Relaxed point defects in YAl3C3 (Pnma)

Each is one defect in a periodic cell, named by the atoms that it adds and removes. Nearby atoms may have rearranged, and its site needn't be the most stable one. Unless it was free, the lattice is the bulk crystal's, which may come from another functional.

One C vacancy (Al48C47Y16, charge +4), loosely relaxed in r2SCAN+rVV10:
111
Lattice="0 6.8338 -5.9204 0 -6.8338 -5.9204 -17.2458 0 0" pbc="T T T"
Y -8.538 0.853 -10.356
Y 0.002 0.854 -10.372
Al -13.187 -0.881 -9.387
C -10.172 -0.854 -9.361
C -4.283 -0.852 -9.377
Al -2.296 -0.852 -9.424
C -15.554 -0.845 -9.383
C -15.554 2.552 -9.382
Al -13.188 2.587 -9.387
C -10.173 2.56 -9.361
C -4.285 2.558 -9.376
Al -2.298 2.558 -9.424
Al -6.252 -0.851 -9.337
Al -6.254 2.557 -9.334
Al -11.066 0.853 -8.816
Al -14.969 -2.563 -8.381
C -12.96 -2.569 -8.394
Al -4.102 -2.558 -8.385
C -1.657 -2.56 -8.391
Al -10.982 -2.531 -8.383
C -7.065 -2.549 -8.371
Al -14.966 0.853 -8.38
C -12.943 0.853 -8.399
C -7.06 0.851 -8.373
Al -4.124 0.853 -8.381
C -1.646 0.853 -8.387
Y -8.536 -0.923 -7.452
Y -8.534 2.629 -7.455
Y -8.644 -4.283 -7.375
Y -0.046 -4.279 -7.4
Y -0.043 -0.858 -7.405
Y -0.043 2.563 -7.405
Al -6.279 -5.979 -6.454
C -15.739 -5.981 -6.427
Al -12.727 -5.981 -6.427
C -10.329 -5.981 -6.429
C -4.293 -5.981 -6.425
Al -2.311 -5.981 -6.368
C -15.589 -2.57 -6.42
Al -13.132 -2.589 -6.438
C -10.183 -2.56 -6.408
Al -6.271 -2.573 -6.448
C -4.288 -2.561 -6.416
Al -2.306 -2.563 -6.36
C -15.562 0.853 -6.418
Al -13.114 0.853 -6.418
Al -6.285 0.853 -6.448
C -4.291 0.853 -6.413
Al -2.306 0.853 -6.365
C -15.589 4.275 -6.418
Al -13.132 4.296 -6.438
C -10.181 4.266 -6.409
Al -6.272 4.277 -6.447
C -4.289 4.267 -6.417
Al -2.307 4.269 -6.361
Al -14.948 -4.334 -5.481
Al -14.946 6.041 -5.481
C -12.952 -4.278 -5.43
C -6.933 -4.275 -5.433
Al -4.418 -4.274 -5.431
C -1.54 -4.269 -5.426
Al -10.965 -4.248 -5.393
Al -14.962 -0.863 -5.443
C -12.943 -0.866 -5.423
C -6.956 -0.852 -5.423
Al -4.408 -0.854 -5.428
C -1.521 -0.854 -5.429
Al -14.961 2.568 -5.441
C -12.941 2.572 -5.423
C -6.958 2.556 -5.422
Al -4.409 2.56 -5.428
C -1.521 2.561 -5.429
C -12.95 5.985 -5.43
Al -10.964 5.953 -5.394
C -6.934 5.982 -5.435
Al -4.417 5.98 -5.431
C -1.539 5.974 -5.427
Al -11.06 -1.205 -5.214
Al -11.058 2.911 -5.214
Y -17.228 -2.575 -4.445
Y -8.534 -2.549 -4.446
Y -17.225 0.852 -4.427
Y -8.483 0.85 -4.353
Y -17.228 4.28 -4.44
Y -8.533 4.255 -4.447
C -15.553 -0.855 -3.454
C -10.161 -0.856 -3.473
C -4.287 -0.86 -3.455
Al -2.292 -0.858 -3.507
C -15.553 2.559 -3.453
C -10.16 2.561 -3.472
C -4.287 2.566 -3.456
Al -2.292 2.564 -3.507
Al -6.259 -0.863 -3.397
Al -13.184 -0.843 -3.429
Al -13.183 2.548 -3.429
Al -6.26 2.571 -3.396
Al -10.97 0.852 -2.569
Al -14.969 -2.565 -2.458
C -12.961 -2.559 -2.473
Al -10.983 -2.597 -2.463
C -7.064 -2.576 -2.45
Al -4.102 -2.57 -2.464
C -1.655 -2.568 -2.471
C -12.951 0.853 -2.464
C -7.065 0.854 -2.47
Al -4.11 0.853 -2.471
C -1.66 0.853 -2.476
Al -14.949 0.852 -2.391
Y -8.645 -0.844 -1.459
Y -0.045 -0.848 -1.481

One C vacancy (Al48C47Y16, charge +2), loosely relaxed in r2SCAN+rVV10:
111
Lattice="0 6.8338 -5.9204 0 -6.8338 -5.9204 -17.2458 0 0" pbc="T T T"
Y -17.209 0.853 -10.383
Y -8.552 0.851 -10.354
C -15.539 -0.855 -9.383
Al -13.193 -0.868 -9.392
C -10.159 -0.851 -9.371
C -4.3 -0.853 -9.369
Al -2.306 -0.851 -9.439
C -15.539 2.561 -9.383
Al -13.194 2.575 -9.392
C -10.157 2.559 -9.373
C -4.3 2.56 -9.369
Al -2.307 2.557 -9.438
Al -6.274 -0.852 -9.311
Al -6.274 2.56 -9.313
Al -11.011 0.854 -8.626
Al -10.962 -2.547 -8.466
C -12.943 -2.565 -8.402
C -7.096 -2.55 -8.373
Al -4.073 -2.56 -8.379
C -1.695 -2.561 -8.389
Al -14.958 0.853 -8.367
C -12.946 0.853 -8.403
C -7.088 0.855 -8.373
Al -4.084 0.853 -8.377
C -1.687 0.853 -8.385
Al -14.944 -2.564 -8.326
Y -8.681 -4.284 -7.383
Y -0.055 -4.272 -7.396
Y -8.598 -0.891 -7.43
Y -0.054 -0.862 -7.395
Y -8.601 2.592 -7.426
Y -0.054 2.567 -7.394
Al -6.297 -5.981 -6.471
Al -6.289 -2.571 -6.467
Al -6.3 0.851 -6.465
Al -6.291 4.276 -6.466
C -15.717 -5.981 -6.432
Al -12.747 -5.98 -6.43
C -10.311 -5.98 -6.417
C -4.304 -5.981 -6.414
C -15.706 -2.567 -6.426
Al -12.767 -2.576 -6.441
C -10.308 -2.554 -6.418
C -4.303 -2.562 -6.41
C -15.61 0.853 -6.424
Al -13.026 0.851 -6.427
C -4.307 0.853 -6.408
C -15.704 4.273 -6.426
Al -12.774 4.283 -6.439
C -10.302 4.26 -6.416
C -4.304 4.267 -6.41
Al -2.322 -5.981 -6.342
Al -2.319 -2.565 -6.339
Al -2.321 0.853 -6.34
Al -2.32 4.27 -6.339
Al -14.93 -4.279 -5.514
Al -14.936 -0.892 -5.487
Al -14.936 2.597 -5.487
Al -14.929 5.987 -5.514
C -12.94 -4.273 -5.437
Al -10.949 -4.277 -5.362
C -6.929 -4.272 -5.432
Al -4.484 -4.275 -5.422
C -1.534 -4.271 -5.42
C -12.932 -0.86 -5.433
C -6.947 -0.857 -5.423
Al -4.474 -0.855 -5.419
C -1.527 -0.852 -5.419
C -12.932 2.564 -5.435
C -6.949 2.56 -5.423
Al -4.478 2.56 -5.419
C -1.527 2.557 -5.419
C -12.938 5.981 -5.437
Al -10.948 5.983 -5.362
C -6.927 5.978 -5.43
Al -4.486 5.98 -5.422
C -1.533 5.977 -5.42
Al -10.978 -0.944 -5.3
Al -10.979 2.651 -5.302
Y -17.207 -2.57 -4.447
Y -8.555 -2.547 -4.446
Y -17.193 0.852 -4.445
Y -8.497 0.85 -4.368
Y -17.207 4.277 -4.446
Y -8.555 4.256 -4.438
C -15.533 -0.859 -3.457
C -10.149 -0.85 -3.462
Al -2.304 -0.854 -3.514
C -15.535 2.566 -3.458
Al -13.186 2.557 -3.451
C -10.149 2.555 -3.465
Al -2.306 2.559 -3.515
Al -13.186 -0.852 -3.45
Al -6.278 -0.87 -3.369
C -4.302 -0.859 -3.448
Al -6.279 2.574 -3.369
C -4.303 2.565 -3.448
Al -10.958 0.853 -2.556
C -12.941 -2.564 -2.48
Al -10.961 -2.581 -2.541
C -7.1 -2.578 -2.451
Al -4.073 -2.568 -2.459
C -1.693 -2.568 -2.467
C -12.94 0.853 -2.476
C -7.083 0.852 -2.456
Al -4.088 0.853 -2.462
C -1.69 0.853 -2.471
Al -14.943 -2.564 -2.407
Al -14.941 0.854 -2.402
Y -0.055 -0.855 -1.476
Y -8.681 -0.84 -1.459

One C vacancy (Al48C47Y16, charge +3, atomic moments summing to 0.4 μB), loosely relaxed in r2SCAN+rVV10:
111
Lattice="0 6.8338 -5.9204 0 -6.8338 -5.9204 -17.2458 0 0" pbc="T T T"
Y -17.244 0.852 -10.373
Y -8.549 0.853 -10.351
Al -13.163 -0.875 -9.386
C -10.173 -0.857 -9.364
C -4.291 -0.853 -9.375
Al -2.303 -0.854 -9.426
C -15.554 -0.846 -9.383
C -15.555 2.552 -9.384
Al -13.164 2.581 -9.386
C -10.173 2.563 -9.365
C -4.29 2.559 -9.375
Al -2.303 2.559 -9.425
Al -6.265 -0.85 -9.33
Al -6.265 2.556 -9.33
Al -11.031 0.853 -8.721
Al -14.96 -2.562 -8.378
C -12.953 -2.567 -8.394
C -7.067 -2.553 -8.377
Al -4.119 -2.559 -8.384
C -1.658 -2.56 -8.391
Al -10.973 -2.543 -8.397
Al -14.959 0.853 -8.377
C -12.939 0.853 -8.397
C -7.06 0.853 -8.376
Al -4.131 0.853 -8.381
C -1.65 0.852 -8.386
Y -8.653 -4.283 -7.381
Y -0.044 -4.277 -7.399
Y -8.559 -0.908 -7.436
Y -0.043 -0.859 -7.401
Y -8.56 2.614 -7.437
Y -0.043 2.563 -7.401
Al -6.289 -5.981 -6.464
Al -6.283 -2.576 -6.457
Al -6.288 0.853 -6.454
Al -6.283 4.282 -6.456
C -15.733 -5.981 -6.426
Al -12.708 -5.981 -6.424
C -10.328 -5.981 -6.421
C -4.298 -5.981 -6.422
Al -2.318 -5.981 -6.364
C -15.593 -2.569 -6.422
Al -13.097 -2.586 -6.435
C -10.193 -2.561 -6.412
C -4.296 -2.562 -6.415
Al -2.314 -2.563 -6.359
C -15.578 0.853 -6.417
Al -13.085 0.853 -6.42
C -4.294 0.853 -6.412
Al -2.309 0.853 -6.361
C -15.594 4.275 -6.421
Al -13.098 4.292 -6.435
C -10.193 4.267 -6.412
C -4.297 4.268 -6.415
Al -2.315 4.268 -6.359
Al -14.941 -4.328 -5.482
Al -14.941 6.035 -5.482
C -12.945 -4.278 -5.43
C -6.928 -4.278 -5.432
Al -4.445 -4.275 -5.429
C -1.539 -4.268 -5.427
Al -10.957 -4.24 -5.388
Al -14.955 -0.862 -5.447
C -12.938 -0.863 -5.425
C -6.943 -0.854 -5.426
Al -4.44 -0.854 -5.426
C -1.521 -0.855 -5.426
Al -14.955 2.567 -5.448
C -12.938 2.569 -5.425
C -6.945 2.56 -5.426
Al -4.44 2.56 -5.426
C -1.521 2.561 -5.427
Al -10.957 5.946 -5.386
C -12.945 5.984 -5.43
C -6.928 5.984 -5.431
Al -4.445 5.981 -5.429
C -1.54 5.973 -5.427
Al -11.028 -1.128 -5.257
Al -11.028 2.834 -5.257
Y -17.225 -2.574 -4.449
Y -8.538 -2.549 -4.447
Y -17.225 0.852 -4.43
Y -8.492 0.851 -4.372
Y -17.225 4.281 -4.447
Y -8.539 4.257 -4.445
C -15.55 -0.855 -3.455
C -10.162 -0.854 -3.471
C -4.293 -0.859 -3.454
Al -2.299 -0.858 -3.506
C -15.55 2.561 -3.455
C -10.161 2.559 -3.471
C -4.293 2.565 -3.454
Al -2.3 2.564 -3.507
Al -6.27 -0.864 -3.39
Al -13.161 -0.845 -3.434
Al -13.161 2.551 -3.434
Al -6.27 2.57 -3.39
Al -10.959 0.853 -2.562
Al -14.96 -2.566 -2.458
C -12.954 -2.561 -2.474
Al -10.973 -2.586 -2.476
C -7.066 -2.576 -2.457
Al -4.119 -2.569 -2.464
C -1.657 -2.568 -2.471
C -12.943 0.853 -2.464
C -7.066 0.853 -2.469
Al -4.12 0.853 -2.47
C -1.662 0.853 -2.474
Al -14.942 0.853 -2.393
Y -8.653 -0.845 -1.462
Y -0.044 -0.849 -1.479

One C vacancy (Al48C47Y16, charge +1, atomic moments summing to 0.5 μB), loosely relaxed in r2SCAN+rVV10:
111
Lattice="0 6.8338 -5.9204 0 -6.8338 -5.9204 -17.2458 0 0" pbc="T T T"
Y -17.209 0.853 -10.381
Y -8.556 0.856 -10.351
C -15.539 -0.855 -9.386
Al -13.179 -0.871 -9.398
C -10.161 -0.858 -9.386
C -4.306 -0.854 -9.363
Al -2.312 -0.851 -9.436
C -15.54 2.562 -9.386
Al -13.18 2.576 -9.398
C -10.164 2.564 -9.387
C -4.306 2.559 -9.362
Al -2.311 2.556 -9.436
Al -6.287 -0.855 -9.302
Al -6.287 2.561 -9.301
Al -11.007 0.853 -8.632
Al -10.956 -2.551 -8.468
C -12.941 -2.565 -8.405
C -7.1 -2.559 -8.365
Al -4.084 -2.561 -8.374
C -1.693 -2.561 -8.388
Al -14.956 0.853 -8.375
C -12.944 0.853 -8.407
C -7.094 0.852 -8.361
Al -4.1 0.853 -8.369
C -1.684 0.852 -8.384
Al -14.939 -2.565 -8.326
Y -8.666 -4.277 -7.392
Y -0.056 -4.273 -7.395
Y -8.611 -0.887 -7.417
Y -0.054 -0.862 -7.397
Y -8.609 2.598 -7.424
Y -0.054 2.566 -7.397
Al -6.304 -5.98 -6.472
Al -6.295 -2.574 -6.469
Al -6.302 0.852 -6.469
Al -6.295 4.28 -6.468
C -15.725 -5.981 -6.432
Al -12.703 -5.981 -6.43
C -10.347 -5.982 -6.42
C -4.308 -5.981 -6.408
C -15.713 -2.566 -6.428
Al -12.726 -2.575 -6.443
C -10.342 -2.561 -6.427
C -4.303 -2.564 -6.405
C -15.595 0.853 -6.425
Al -13.042 0.853 -6.43
C -4.304 0.853 -6.402
C -15.714 4.273 -6.427
Al -12.729 4.281 -6.443
C -10.341 4.266 -6.427
C -4.304 4.269 -6.405
Al -2.327 -5.981 -6.338
Al -2.323 -2.562 -6.333
Al -2.322 0.853 -6.333
Al -2.323 4.268 -6.334
Al -14.925 -4.279 -5.521
Al -14.929 -0.898 -5.488
Al -14.929 2.604 -5.488
Al -14.925 5.985 -5.521
C -12.939 -4.272 -5.442
Al -10.942 -4.275 -5.369
C -6.905 -4.273 -5.422
Al -4.514 -4.274 -5.416
C -1.532 -4.272 -5.417
C -12.925 -0.857 -5.438
C -6.892 -0.859 -5.419
Al -4.529 -0.855 -5.414
C -1.512 -0.851 -5.419
C -12.925 2.563 -5.437
C -6.893 2.564 -5.42
Al -4.531 2.561 -5.414
C -1.512 2.557 -5.418
C -12.939 5.978 -5.441
Al -10.942 5.979 -5.368
C -6.906 5.98 -5.423
Al -4.516 5.98 -5.416
C -1.532 5.977 -5.417
Al -10.961 -0.934 -5.307
Al -10.961 2.641 -5.305
Y -17.207 -2.571 -4.449
Y -8.563 -2.546 -4.441
Y -17.19 0.852 -4.443
Y -8.519 0.85 -4.393
Y -17.207 4.278 -4.445
Y -8.563 4.252 -4.446
C -15.535 -0.861 -3.459
Al -13.166 -0.851 -3.454
Al -2.307 -0.853 -3.519
C -10.157 -0.845 -3.458
C -15.535 2.566 -3.459
Al -13.166 2.556 -3.454
C -10.154 2.55 -3.457
Al -2.308 2.558 -3.519
Al -6.284 -0.864 -3.365
C -4.302 -0.858 -3.442
Al -6.285 2.572 -3.366
C -4.303 2.564 -3.442
C -12.942 -2.563 -2.484
Al -10.957 -2.576 -2.547
Al -4.082 -2.567 -2.453
C -1.691 -2.568 -2.467
C -12.94 0.853 -2.476
Al -10.954 0.853 -2.546
Al -4.099 0.853 -2.456
C -1.688 0.853 -2.47
Al -14.94 -2.563 -2.405
C -7.095 -2.568 -2.445
Al -14.936 0.853 -2.4
C -7.088 0.854 -2.45
Y -8.666 -0.854 -1.477
Y -0.056 -0.853 -1.476

One Y vacancy (Al48C48Y15, charge -3), loosely relaxed in r2SCAN+rVV10:
111
Lattice="0 6.8338 -5.9204 0 -6.8338 -5.9204 -17.2458 0 0" pbc="T T T"
Y -8.586 0.854 -10.359
Al -13.22 -0.878 -9.358
C -10.166 -0.854 -9.373
Al -6.271 -0.845 -9.374
C -4.292 -0.843 -9.387
Al -2.247 -0.781 -9.432
Al -2.248 2.488 -9.432
Al -13.219 2.585 -9.358
C -10.164 2.562 -9.374
Al -6.272 2.553 -9.374
C -4.293 2.55 -9.387
C -15.455 -0.925 -9.325
C -15.454 2.633 -9.326
Al -10.951 -2.555 -8.454
C -12.93 -2.588 -8.373
C -7.073 -2.565 -8.382
Al -4.119 -2.535 -8.402
C -1.661 -2.533 -8.399
Al -14.993 0.854 -8.431
C -12.95 0.854 -8.397
Al -10.968 0.854 -8.444
C -7.082 0.854 -8.387
Al -4.041 0.854 -8.36
Al -14.935 -2.617 -8.308
C -1.803 0.853 -8.307
Y -0.019 -0.811 -7.477
Y -0.02 2.518 -7.476
Y -8.663 -4.283 -7.388
Y -8.643 -0.852 -7.414
Y -8.644 2.561 -7.415
Y -0.036 -4.307 -7.309
C -15.488 -5.981 -6.479
Al -6.297 -2.625 -6.454
Al -6.312 0.854 -6.489
Al -6.299 4.332 -6.453
Al -13.168 -5.98 -6.428
C -10.203 -5.98 -6.407
Al -6.275 -5.98 -6.411
C -4.292 -5.98 -6.414
C -15.749 -2.594 -6.405
Al -12.711 -2.588 -6.407
C -10.343 -2.564 -6.412
C -4.314 -2.535 -6.432
Al -2.317 -2.466 -6.386
C -15.687 0.854 -6.445
Al -12.877 0.854 -6.438
C -10.276 0.854 -6.412
C -4.328 0.854 -6.387
C -4.316 4.242 -6.432
Al -2.319 4.173 -6.389
C -15.751 4.301 -6.407
Al -12.71 4.296 -6.406
C -10.344 4.271 -6.411
Al -2.262 -5.981 -6.321
Al -2.332 0.854 -6.31
C -1.766 -4.205 -5.472
Al -14.944 -0.886 -5.486
Al -14.946 2.595 -5.484
C -1.767 5.911 -5.472
Al -14.992 -4.306 -5.409
C -12.957 -4.276 -5.414
Al -10.968 -4.338 -5.378
C -7.052 -4.272 -5.434
Al -4.088 -4.251 -5.445
C -12.947 -0.861 -5.44
C -6.902 -0.863 -5.421
Al -4.574 -0.853 -5.417
Al -10.939 -0.834 -5.391
C -1.511 -0.84 -5.412
Al -10.941 2.541 -5.391
C -1.513 2.549 -5.412
C -12.949 2.568 -5.439
C -6.903 2.569 -5.421
Al -4.575 2.56 -5.417
Al -14.992 6.012 -5.407
C -12.957 5.984 -5.415
Al -10.968 6.045 -5.377
C -7.052 5.98 -5.433
Al -4.088 5.958 -5.445
Y -17.222 -2.625 -4.432
Y -8.594 -2.577 -4.439
Y -17.207 0.857 -4.449
Y -8.585 0.852 -4.429
Y -17.221 4.33 -4.431
Y -8.594 4.286 -4.439
Al -13.058 -0.853 -3.466
C -10.192 -0.85 -3.465
Al -2.293 -0.873 -3.513
C -15.591 -0.85 -3.467
C -15.59 2.557 -3.464
Al -13.058 2.56 -3.466
C -10.192 2.556 -3.466
Al -2.293 2.578 -3.514
Al -6.297 -0.852 -3.363
C -4.298 -0.86 -3.447
Al -6.298 2.56 -3.363
C -4.299 2.567 -3.447
Al -10.95 -2.572 -2.533
C -7.071 -2.561 -2.462
Al -4.123 -2.591 -2.481
C -1.659 -2.595 -2.48
C -12.93 -2.538 -2.452
Al -14.942 0.853 -2.5
C -12.932 0.853 -2.49
Al -10.957 0.853 -2.464
C -7.074 0.854 -2.451
Al -4.082 0.854 -2.45
C -1.678 0.853 -2.453
Al -14.935 -2.508 -2.389
Y -8.663 -0.846 -1.467
Y -0.037 -0.822 -1.39

One Al vacancy (Al47C48Y16, charge -3), loosely relaxed in r2SCAN+rVV10:
111
Lattice="0 6.8338 -5.9204 0 -6.8338 -5.9204 -17.2458 0 0" pbc="T T T"
Y -17.21 0.849 -10.372
Y -8.797 0.855 -10.302
C -10.241 -1.021 -9.49
Al -2.323 -0.869 -9.454
Al -2.324 2.572 -9.453
C -15.76 -0.855 -9.376
C -4.336 -0.855 -9.369
C -15.762 2.56 -9.377
C -4.336 2.56 -9.369
Al -6.344 -0.833 -9.288
Al -12.474 -0.736 -9.313
Al -12.479 2.441 -9.314
Al -6.345 2.537 -9.288
Al -10.929 -2.668 -8.463
C -7.103 -2.555 -8.383
Al -4.11 -2.562 -8.38
C -1.734 -2.571 -8.386
Al -14.895 -2.458 -8.378
C -12.908 -2.542 -8.409
Al -14.912 0.853 -8.396
C -13 0.852 -8.389
C -7.174 0.852 -8.389
Al -4.056 0.853 -8.384
C -1.768 0.852 -8.39
Y -8.892 -0.799 -7.451
Y -8.892 2.504 -7.454
Y -8.633 -4.271 -7.404
Y -0.002 -4.258 -7.387
Y -0.042 -0.846 -7.416
Y -0.043 2.549 -7.415
Al -12.451 0.853 -6.559
C -10.309 -2.532 -6.451
Al -6.342 -2.533 -6.493
Al -6.362 0.853 -6.509
C -10.31 4.237 -6.451
Al -6.343 4.236 -6.494
C -15.685 -5.982 -6.402
Al -12.745 -5.982 -6.406
C -10.301 -5.981 -6.43
Al -6.342 -5.982 -6.43
C -4.331 -5.982 -6.397
Al -2.335 -5.982 -6.352
C -4.335 -2.56 -6.41
C -15.676 -2.545 -6.431
Al -12.76 -2.545 -6.427
C -15.78 0.852 -6.439
C -4.343 0.853 -6.422
Al -12.756 4.25 -6.427
C -15.678 4.251 -6.43
C -4.336 4.265 -6.41
Al -2.342 -2.563 -6.34
Al -2.35 0.853 -6.328
Al -2.343 4.266 -6.341
C -10.262 0.852 -6.214
Al -10.913 -4.215 -5.47
Al -14.895 -0.807 -5.541
Al -14.895 2.513 -5.541
Al -10.912 5.92 -5.47
Al -14.88 -4.266 -5.396
C -12.9 -4.268 -5.412
C -6.933 -4.266 -5.42
Al -4.566 -4.263 -5.416
C -1.554 -4.265 -5.436
C -1.564 -0.851 -5.415
C -12.91 -0.828 -5.442
C -6.908 -0.848 -5.425
Al -4.567 -0.847 -5.424
C -12.91 2.532 -5.442
C -6.91 2.553 -5.425
Al -4.566 2.552 -5.424
C -1.563 2.557 -5.413
Al -14.879 5.97 -5.395
C -12.899 5.972 -5.411
C -6.934 5.97 -5.419
Al -4.568 5.968 -5.416
C -1.555 5.968 -5.438
Al -10.93 -0.855 -5.283
Al -10.931 2.558 -5.283
Y -17.187 -2.558 -4.461
Y -8.571 -2.554 -4.451
Y -17.199 0.851 -4.455
Y -17.187 4.267 -4.457
Y -8.57 4.256 -4.451
Y -8.578 0.85 -4.444
C -10.244 -4.108 -3.57
C -15.514 -0.861 -3.458
Al -13.191 -0.867 -3.468
Al -2.318 -0.849 -3.511
C -15.516 2.565 -3.458
Al -13.191 2.571 -3.468
Al -2.318 2.554 -3.51
Al -6.301 -0.861 -3.374
C -4.32 -0.854 -3.448
C -10.123 -0.832 -3.415
C -10.122 2.536 -3.416
Al -6.301 2.567 -3.375
C -4.32 2.559 -3.448
Al -14.896 -2.672 -2.457
C -12.909 -2.588 -2.488
C -7.103 -2.573 -2.463
Al -4.107 -2.567 -2.46
C -1.736 -2.558 -2.467
Al -10.93 -2.462 -2.543
C -12.93 0.852 -2.469
Al -10.938 0.852 -2.535
C -1.693 0.853 -2.463
Al -14.923 0.852 -2.39
C -7.06 0.853 -2.437
Al -4.157 0.853 -2.449
Y -8.633 -0.857 -1.485
Y -0.003 -0.87 -1.469

One interstitial C atom (Al48C49Y16, charge +2), loosely relaxed in r2SCAN+rVV10:
113
Lattice="0 6.8338 -5.9204 0 -6.8338 -5.9204 -17.2458 0 0" pbc="T T T"
Y -17.218 0.853 -10.358
Y -8.672 0.831 -10.346
C -15.573 -0.852 -9.382
Al -2.305 -0.861 -9.416
Al -13.207 -0.846 -9.393
C -10.182 -0.836 -9.407
C -4.309 -0.85 -9.356
C -15.596 2.563 -9.38
Al -13.161 2.564 -9.395
C -10.189 2.565 -9.401
Al -2.267 2.563 -9.352
Al -6.299 -0.82 -9.342
C -4.238 2.563 -9.286
Al -6.16 2.564 -8.903
Al -11.01 -2.488 -8.482
Al -10.999 0.858 -8.454
C -12.976 -2.553 -8.403
Al -4.086 -2.572 -8.395
C -1.725 -2.561 -8.385
C -7.118 -2.537 -8.429
C -1.699 0.844 -8.361
C -12.976 0.858 -8.404
Al -14.961 -2.604 -8.35
C -7.105 0.843 -8.338
Al -4.032 0.827 -8.349
Al -14.964 0.861 -8.335
Y -8.871 -4.269 -7.551
Y -0.071 -4.27 -7.403
Y -8.709 -0.854 -7.412
Y -0.042 -0.85 -7.405
Y -8.705 2.562 -7.402
Y -0.026 2.566 -7.385
Al -6.279 -2.392 -6.608
C -15.748 -5.971 -6.426
Al -12.793 -5.977 -6.431
C -10.353 -5.981 -6.44
C -4.333 -5.967 -6.406
Al -2.325 -6.005 -6.376
C -15.747 -2.569 -6.424
Al -12.796 -2.563 -6.431
C -10.352 -2.559 -6.441
C -4.332 -2.573 -6.405
Al -2.324 -2.535 -6.376
Al -6.313 0.809 -6.442
C -15.717 0.853 -6.418
Al -12.838 0.853 -6.431
C -10.338 0.855 -6.436
C -4.314 0.851 -6.393
C -15.716 4.274 -6.418
Al -12.832 4.274 -6.432
C -10.339 4.272 -6.436
Al -6.314 4.318 -6.441
C -4.314 4.276 -6.393
Al -2.32 0.882 -6.319
Al -2.32 4.244 -6.32
C -7.219 -4.271 -5.922
Al -14.954 -4.271 -5.503
Al -14.951 -0.862 -5.508
Al -14.951 5.989 -5.509
C -12.971 -4.27 -5.443
Al -10.982 -4.269 -5.388
Al -4.155 -4.27 -5.366
C -1.688 -4.27 -5.407
C -12.972 -0.857 -5.44
C -7.011 -0.882 -5.439
Al -4.338 -0.854 -5.4
C -1.596 -0.854 -5.416
Al -10.986 -0.839 -5.394
Al -14.941 2.564 -5.443
C -12.971 2.564 -5.445
Al -10.981 2.563 -5.443
C -6.931 2.563 -5.423
Al -4.547 2.563 -5.413
C -1.528 2.563 -5.412
C -12.971 5.984 -5.44
Al -10.985 5.966 -5.393
C -7.015 6.009 -5.44
Al -4.335 5.981 -5.401
C -1.601 5.981 -5.416
C -6.666 -4.269 -4.801
Y -8.599 0.848 -4.477
Y -8.6 4.275 -4.475
Y -17.217 -2.562 -4.435
Y -8.672 -2.536 -4.427
Y -17.209 0.856 -4.44
Y -17.21 4.273 -4.442
C -15.574 -0.855 -3.46
Al -13.208 -0.86 -3.473
C -10.184 -0.87 -3.488
Al -2.305 -0.846 -3.497
Al -12.917 2.564 -3.472
C -10.33 2.562 -3.51
C -4.322 2.563 -3.451
Al -2.322 2.563 -3.528
Al -6.299 -0.886 -3.419
C -4.309 -0.857 -3.436
C -15.685 2.565 -3.445
Al -6.315 2.564 -3.381
Al -11.01 0.781 -2.561
C -12.976 -2.564 -2.484
Al -10.999 -2.564 -2.534
C -12.977 0.847 -2.483
C -7.118 0.831 -2.508
Al -4.087 0.866 -2.474
C -1.725 0.853 -2.464
Al -14.964 -2.568 -2.414
C -1.701 -2.55 -2.442
C -7.106 -2.55 -2.416
Al -4.031 -2.534 -2.429
Al -14.962 0.898 -2.43
Y -8.711 -0.851 -1.494
Y -0.042 -0.86 -1.481
Al -6.28 0.685 -0.687
